Relaxed structures: NbC on CdSe(10-10)

The contact is strained to fit the semiconductor's face, in one or more orientations, and the learned potential PET-MAD chose the terminations. DFT then relaxed each cell, with the semiconductor's middle held.

A periodic cell with two interfaces (C35Cd25Nb42Se29), relaxed in r2SCAN:
131
Lattice="4.3461 7.0889 0 -4.3461 7.0889 0 -0.0744 1.8265 38.4083" pbc="T T T"
Se 0 0.879 0.627
Cd 0 3.544 0.627
Se 0 7.968 0.627
Cd 0 10.633 0.627
Se 0 4.424 3.136
Cd 0 7.088 3.136
Se 0 11.513 3.136
Cd 0 14.177 3.136
Se -2.173 7.968 4.391
Se 2.173 7.968 4.391
Cd -2.173 10.633 4.391
Cd 2.173 10.633 4.391
Cd -2.097 6.992 6.821
Se 2.086 4.436 6.931
Cd 2.11 7.078 6.913
Se -2.046 4.355 6.964
Se 0.052 0.712 8.015
Se -0.053 8.16 7.978
Cd -0.002 10.822 8.09
Cd 0.053 3.375 8.342
Cd -3.903 7.12 10.514
Cd -0.589 8.129 10.528
Se 1.231 2.958 10.896
Se -1.295 5.289 10.868
Se 1.831 6.143 10.927
Se 2.44 9.175 10.933
Se -0.048 11.208 10.885
Nb -0.688 3.407 12.772
Nb 0.03 6.395 12.847
Nb 0.656 9.55 12.838
Nb -1.895 11.529 12.779
Nb 1.25 12.512 12.826
Nb 2.984 7.47 12.87
Nb -2.53 8.525 12.905
C -0.032 1.717 14.011
C 0.597 4.774 14.017
C -1.871 6.809 13.976
C 1.213 7.813 14.019
C -1.259 9.806 14.002
C 1.822 10.855 14.037
C -0.618 12.87 13.986
Nb 1.224 3.093 15.256
Nb -1.294 5.099 15.29
Nb 1.888 6.106 15.318
Nb -3.731 7.113 15.284
Nb -0.588 8.119 15.275
Nb 2.494 9.166 15.288
Nb -0.056 11.157 15.281
C -0.632 3.407 16.602
C -0.011 6.439 16.599
C 3.088 7.466 16.609
C -2.496 8.474 16.605
C 0.615 9.481 16.618
C -1.865 11.506 16.602
C 1.23 12.521 16.603
Nb -0.005 1.681 17.933
Nb 0.616 4.758 17.931
Nb -1.859 6.795 17.944
Nb 1.215 7.784 17.941
Nb -1.259 9.814 17.922
Nb 1.838 10.836 17.925
Nb -0.614 12.868 17.932
C 1.244 3.058 19.192
C -1.232 5.066 19.189
C 1.877 6.084 19.184
C -3.72 7.106 19.199
C -0.622 8.132 19.199
C 2.489 9.142 19.199
C 0.01 11.145 19.2
Nb 0.037 6.412 20.445
Nb 3.115 7.415 20.446
Nb 1.273 12.518 20.442
Nb -0.585 3.384 20.463
Nb -2.466 8.437 20.452
Nb 0.635 9.439 20.459
Nb -1.83 11.497 20.454
C 0.015 1.69 21.786
C 0.64 4.722 21.779
C -1.835 6.754 21.783
C 1.262 7.765 21.787
C -1.222 9.793 21.79
C 1.881 10.8 21.779
C -0.592 12.824 21.784
Nb -1.24 5.044 23.103
Nb 1.836 6.091 23.104
Nb -0.586 8.106 23.095
Nb 2.545 9.106 23.086
Nb -3.051 10.123 23.119
Nb 0.019 11.139 23.105
Nb 0.611 14.181 23.09
C -0.612 3.363 24.373
C 0.037 6.376 24.392
C 3.114 7.407 24.43
C -2.486 8.428 24.398
C 0.678 9.443 24.359
C -1.832 11.495 24.38
C 1.295 12.498 24.373
Nb 0.663 4.642 25.502
Nb -1.759 6.797 25.468
Nb -0.544 12.752 25.488
Nb -0.019 1.731 25.584
Nb 1.22 7.8 25.572
Nb -1.185 9.778 25.634
Nb 1.819 10.769 25.573
Se -0.626 7.96 27.523
Se 2.528 9.046 27.538
Se -3.057 10.119 27.524
Se 0.04 11.234 27.532
Cd 1.921 5.956 27.842
Cd -1.178 5.003 27.899
Cd 0.715 14.09 27.859
Cd -2.149 8.911 30.022
Se -2.255 6.131 30.232
Cd 2.149 8.904 30.29
Se 2.108 6.249 30.431
Se 0.024 2.642 31.464
Se -0.067 9.728 31.463
Cd -0.072 5.286 31.577
Cd -0.039 12.363 31.556
Cd -0.074 1.826 34.017
Se -0.074 6.25 34.017
Cd -0.074 8.915 34.017
Se -0.074 13.339 34.017
Cd -2.247 5.371 35.272
Cd 2.099 5.371 35.272
Se -2.247 9.795 35.272
Se 2.099 9.795 35.272
Se -2.247 6.25 37.781
Se 2.099 6.25 37.781
Cd -2.247 8.915 37.781
Cd 2.099 8.915 37.781
